Relaxed structures: Fm-3m LiCl(100) on Ia-3 Y2O3(110)

12 cells of LiCl(100) on 2 of Y2O3(110), with [010] along [001]; the film is strained by +4.1% and −1.8% in the plane and −0.4% along its normal. The learned potential PET-MAD placed the film on the substrate, for up to three pairs of terminations. DFT then relaxed up to 6 Å on each side of the interface, with the rest of the substrate held and the rest of the film rigid, and the same atoms of each slab alone.

The interface (Cl96Li96O120Y80), relaxed in r2SCAN+rVV10:
392
Lattice="6.1113 8.6428 0 -12.2227 8.6428 0 0 0 51.2" pbc="T T F"
O 0.858 4.26 6.723
O -2.197 12.902 6.723
O -8.394 10.981 6.786
O 0.773 10.981 6.786
O -2.515 5.924 6.942
Y -7.908 8.86 6.912
Y 1.259 8.86 6.912
O -5.571 14.566 6.942
O -6.718 6.985 6.984
O 2.449 6.985 6.984
Y 1.542 2.227 7.091
Y -4.557 6.529 7.119
Y 4.61 6.529 7.119
Y -1.514 10.87 7.091
O -0.659 1.963 7.294
Y -1.24 4.171 7.266
O -9.955 8.663 7.33
O -0.788 8.663 7.33
O -3.715 10.606 7.294
Y -4.295 12.814 7.266
Y -7.443 5.346 8.433
Y 1.724 5.346 8.433
O -5.128 5.229 8.71
Y -1.715 7.266 8.743
O -3.915 7.834 8.667
O 5.252 7.834 8.667
O -6.97 9.462 8.732
O 2.197 9.462 8.732
O -8.183 13.872 8.71
Y -4.771 15.909 8.743
Y -7.813 11.641 8.822
Y 1.353 11.641 8.822
O 2.087 3.109 9.009
O -2.564 3.384 8.964
O -0.466 5.402 8.966
O -0.969 11.751 9.009
O -5.62 12.027 8.964
O -3.521 14.044 8.966
Y -1.69 1.26 9.07
Y -4.746 9.903 9.07
O -9.899 8.544 10.379
O -0.732 8.544 10.379
O -7.11 6.441 10.454
O 2.057 6.441 10.454
Y -4.788 6.633 10.499
Y 4.379 6.633 10.499
O -0.462 2.312 10.646
O -3.517 10.955 10.646
Y -1.515 4.332 10.718
Y -7.643 8.645 10.732
Y 1.524 8.645 10.732
Y -4.57 12.975 10.718
O -2.58 6.342 10.78
O -5.636 14.985 10.78
Y -10.487 10.668 10.949
Y -1.32 10.668 10.949
O -8.169 10.855 10.95
O 0.998 10.855 10.95
O -5.371 8.72 11.042
O 3.796 8.72 11.042
Y -10.496 7.422 12.339
Y -1.329 7.422 12.339
O -2.583 3.242 12.418
O -5.117 5.587 12.427
O -5.638 11.884 12.418
O -8.173 14.229 12.427
O -0.473 5.26 12.5
O -3.529 13.903 12.5
Y -1.329 1.361 12.582
Y -7.441 5.683 12.582
Y 1.726 5.683 12.582
Y -4.385 10.004 12.582
O 2.061 3.468 12.665
O -8.306 7.841 12.738
O 0.861 7.841 12.738
O -11.361 9.449 12.746
O -2.194 9.449 12.746
O -0.994 12.111 12.665
Y -4.782 3.381 12.825
Y -7.838 12.024 12.825
O -5.25 8.638 14.134
O 3.917 8.638 14.134
Y -1.726 4.462 14.21
O -2.329 6.713 14.216
Y -4.782 13.105 14.21
O -5.385 15.356 14.216
O -8.44 10.482 14.372
O 0.727 10.482 14.372
Y 1.528 2.161 14.454
O -0.727 2.482 14.535
Y -4.583 6.482 14.454
Y 4.583 6.482 14.454
Y -1.528 10.803 14.454
O -3.782 11.125 14.535
O -6.838 6.251 14.691
O 2.329 6.251 14.691
Y -7.441 8.502 14.697
Y 1.726 8.502 14.697
O -3.917 4.326 14.773
O -6.973 12.969 14.773
Y -1.329 0.94 16.081
Y -4.385 9.583 16.081
O 2.194 3.515 16.161
O -0.862 5.123 16.169
O -11.228 9.496 16.242
O -2.061 9.496 16.242
O -0.862 12.158 16.161
O -3.917 13.766 16.169
Y -1.726 7.282 16.325
Y -7.838 11.603 16.325
Y 1.329 11.603 16.325
Y -4.782 15.924 16.325
O -8.694 7.704 16.407
O 0.473 7.704 16.407
O -4.05 7.377 16.48
O 5.117 7.377 16.48
O -6.584 9.722 16.488
O 2.583 9.722 16.488
Y -7.838 5.542 16.568
Y 1.329 5.542 16.568
O -3.782 4.231 17.877
O -6.838 12.874 17.877
O -0.994 2.119 17.958
Y 1.329 2.301 17.953
O -4.05 10.761 17.958
Y -1.726 10.944 17.953
O -6.584 6.624 18.114
O 2.583 6.624 18.114
Y -1.528 4.321 18.196
Y -7.639 8.643 18.196
Y 1.528 8.643 18.196
Y -4.583 12.964 18.196
O -8.694 10.661 18.277
O 0.473 10.661 18.277
Y -4.385 6.342 18.439
O -2.061 6.524 18.434
Y -7.441 14.984 18.439
O -5.117 15.167 18.434
O 0.727 4.412 18.515
O -2.329 13.055 18.515
Y -4.376 3.126 19.809
Y -7.446 11.74 19.833
O 0.448 7.545 19.873
O -8.7 7.57 19.915
O 2.598 9.588 19.947
O -11.212 9.915 19.934
O -2.059 9.896 19.922
Y 1.724 5.676 20.042
O -6.589 9.577 20.002
Y -1.331 1.387 20.077
Y -7.425 5.681 20.075
O -4.053 7.803 20.118
O 5.133 7.809 20.121
Y -4.387 10.002 20.065
O -5.258 5.151 20.21
O -5.256 12.177 20.213
O -8.306 13.77 20.2
O -2.171 3.543 20.265
Y -10.891 7.725 20.284
Y -1.756 7.688 20.296
O 0.9 4.285 21.612
Y 1.334 8.771 21.643
O 0.698 11.021 21.616
Y -7.829 8.771 21.736
O -8.452 11.018 21.716
O -2.14 12.931 21.677
O -2.365 6.165 21.883
Y 4.564 6.49 21.904
O -5.372 14.861 21.867
Y 1.528 2.16 21.994
Y -4.632 6.538 22.014
O 2.346 6.808 21.954
Y -1.52 10.77 21.966
O -6.91 6.784 22.051
O -0.723 1.89 22.218
O -3.794 10.594 22.183
Y -4.399 12.825 22.181
Y -1.296 4.219 22.29
O -0.855 8.63 22.29
O -10.03 8.633 22.375
O -5.212 5.052 23.447
O 2.317 9.537 23.393
Y 1.765 5.258 23.467
O -3.82 7.979 23.532
O -8.162 13.711 23.493
Y -1.328 13.796 23.536
O -6.891 9.507 23.605
Y 1.403 11.63 23.628
O -0.335 5.683 23.742
Y -1.743 7.309 23.701
O 5.226 7.732 23.733
Y -4.802 15.859 23.73
Y -7.846 11.58 23.784
O -5.63 12.026 23.788
Y 4.306 9.768 23.948
O -3.557 14.083 23.921
O 2.048 3.099 23.962
O -2.466 3.303 23.981
Y -4.866 9.843 23.964
O -0.84 11.584 23.96
Li -7.634 14.877 24.794
Li -4.654 13.034 25.15
Li 1.557 2.976 25.705
Li -2.324 3.839 25.709
Li -0.777 11.096 25.69
Cl -0.015 1.276 26.22
Cl 2.595 5.988 26.19
Cl -8.36 7.365 26.248
Cl -1.351 8.88 26.163
Cl -5.825 15.028 26.368
Cl 2.585 9.413 26.534
Cl -4.556 4.22 26.596
Cl -8.677 10.817 26.599
Cl -5.159 11.052 26.572
Cl -1.059 5.444 26.709
Cl -4.919 7.755 26.678
Li 0.887 7.557 26.755
Li -6.893 9.191 26.803
Cl -2.043 12.561 26.783
Li -6.452 5.833 26.944
Li 4.43 7.95 26.933
Li -10.087 8.837 26.927
Li -3.235 6.211 27.087
Li -3.038 10.383 27.116
Li -0.837 5.029 29.116
Cl 0.785 7.298 29.144
Li 2.351 9.543 29.064
Cl -2.291 2.924 29.238
Cl 1.251 3.638 29.167
Li -4.451 4.094 29.221
Li 2.724 5.68 29.249
Cl 4.37 7.938 29.225
Cl -10.468 8.677 29.194
Cl -6.923 9.361 29.244
Cl 0.18 10.792 29.233
Li -8.83 11.012 29.198
Li -5.37 11.641 29.222
Cl -7.408 13.019 29.234
Li -5.901 15.016 29.236
Li -0.238 1.601 29.32
Cl -6.415 5.797 29.286
Cl -2.85 6.58 29.338
Li -8.531 7.133 29.332
Li -4.882 7.982 29.255
Cl -3.303 10.082 29.331
Li -1.804 12.373 29.271
Cl -3.881 13.731 29.329
Li -1.224 8.691 29.399
Cl -0.28 1.478 31.778
Li -2.317 2.918 31.778
Li 1.248 3.638 31.778
Cl -4.355 4.358 31.778
Cl -0.79 5.079 31.778
Li -6.392 5.799 31.778
Cl 2.775 5.799 31.778
Li -2.827 6.519 31.778
Cl -8.429 7.239 31.778
Li 0.738 7.239 31.778
Cl -4.864 7.96 31.778
Li 4.303 7.96 31.778
Li -10.466 8.68 31.778
Cl -1.299 8.68 31.778
Li -6.901 9.4 31.778
Cl 2.266 9.4 31.778
Li -3.336 10.12 31.778
Cl -8.938 10.841 31.778
Li 0.229 10.841 31.778
Cl -5.373 11.561 31.778
Cl -1.808 12.281 31.778
Li -7.41 13.001 31.778
Li -3.845 13.721 31.778
Cl -5.882 15.162 31.778
Li -0.28 1.478 34.309
Cl -2.317 2.918 34.309
Cl 1.248 3.638 34.309
Li -4.355 4.358 34.309
Li -0.79 5.079 34.309
Cl -6.392 5.799 34.309
Li 2.775 5.799 34.309
Cl -2.827 6.519 34.309
Li -8.429 7.239 34.309
Cl 0.738 7.239 34.309
Li -4.864 7.96 34.309
Cl 4.303 7.96 34.309
Cl -10.466 8.68 34.309
Li -1.299 8.68 34.309
Cl -6.901 9.4 34.309
Li 2.266 9.4 34.309
Cl -3.336 10.12 34.309
Li -8.938 10.841 34.309
Cl 0.229 10.841 34.309
Li -5.373 11.561 34.309
Li -1.808 12.281 34.309
Cl -7.41 13.001 34.309
Cl -3.845 13.721 34.309
Li -5.882 15.162 34.309
Cl -0.28 1.478 36.841
Li -2.317 2.918 36.841
Li 1.248 3.638 36.841
Cl -4.355 4.358 36.841
Cl -0.79 5.079 36.841
Li -6.392 5.799 36.841
Cl 2.775 5.799 36.841
Li -2.827 6.519 36.841
Cl -8.429 7.239 36.841
Li 0.738 7.239 36.841
Cl -4.864 7.96 36.841
Li 4.303 7.96 36.841
Li -10.466 8.68 36.841
Cl -1.299 8.68 36.841
Li -6.901 9.4 36.841
Cl 2.266 9.4 36.841
Li -3.336 10.12 36.841
Cl -8.938 10.841 36.841
Li 0.229 10.841 36.841
Cl -5.373 11.561 36.841
Cl -1.808 12.281 36.841
Li -7.41 13.001 36.841
Li -3.845 13.721 36.841
Cl -5.882 15.162 36.841
Li -0.28 1.478 39.372
Cl -2.317 2.918 39.372
Cl 1.248 3.638 39.372
Li -4.355 4.358 39.372
Li -0.79 5.079 39.372
Cl -6.392 5.799 39.372
Li 2.775 5.799 39.372
Cl -2.827 6.519 39.372
Li -8.429 7.239 39.372
Cl 0.738 7.239 39.372
Li -4.864 7.96 39.372
Cl 4.303 7.96 39.372
Cl -10.466 8.68 39.372
Li -1.299 8.68 39.372
Cl -6.901 9.4 39.372
Li 2.266 9.4 39.372
Cl -3.336 10.12 39.372
Li -8.938 10.841 39.372
Cl 0.229 10.841 39.372
Li -5.373 11.561 39.372
Li -1.808 12.281 39.372
Cl -7.41 13.001 39.372
Cl -3.845 13.721 39.372
Li -5.882 15.162 39.372
Cl -0.282 1.473 41.877
Li -2.306 2.929 41.941
Li 1.259 3.649 41.941
Cl -4.356 4.354 41.877
Cl -0.791 5.074 41.877
Li -6.38 5.81 41.941
Cl 2.774 5.795 41.877
Li -2.815 6.53 41.941
Cl -8.431 7.235 41.877
Li 0.75 7.25 41.941
Cl -4.866 7.955 41.877
Li 4.315 7.97 41.941
Li -10.454 8.691 41.941
Cl -1.301 8.676 41.877
Li -6.889 9.411 41.941
Cl 2.264 9.396 41.877
Li -3.324 10.131 41.941
Cl -8.94 10.836 41.877
Li 0.24 10.851 41.941
Cl -5.375 11.556 41.877
Cl -1.81 12.277 41.877
Li -7.399 13.012 41.941
Li -3.834 13.732 41.941
Cl -5.884 15.158 41.877
Li -0.277 1.48 44.296
Li -4.351 4.361 44.296
Li -0.787 5.081 44.296
Li 2.778 5.801 44.296
Li -8.426 7.242 44.296
Li -4.861 7.962 44.296
Li -1.296 8.682 44.296
Li 2.269 9.402 44.296
Li -8.935 10.843 44.296
Li -5.37 11.563 44.296
Li -1.805 12.283 44.296
Li -5.879 15.164 44.296
Cl -2.316 2.915 44.473
Cl 1.249 3.635 44.473
Cl -6.39 5.796 44.473
Cl -2.825 6.516 44.473
Cl 0.74 7.237 44.473
Cl 4.305 7.957 44.473
Cl -10.464 8.677 44.473
Cl -6.899 9.397 44.473
Cl -3.334 10.117 44.473
Cl 0.23 10.838 44.473
Cl -7.409 12.998 44.473
Cl -3.844 13.719 44.473
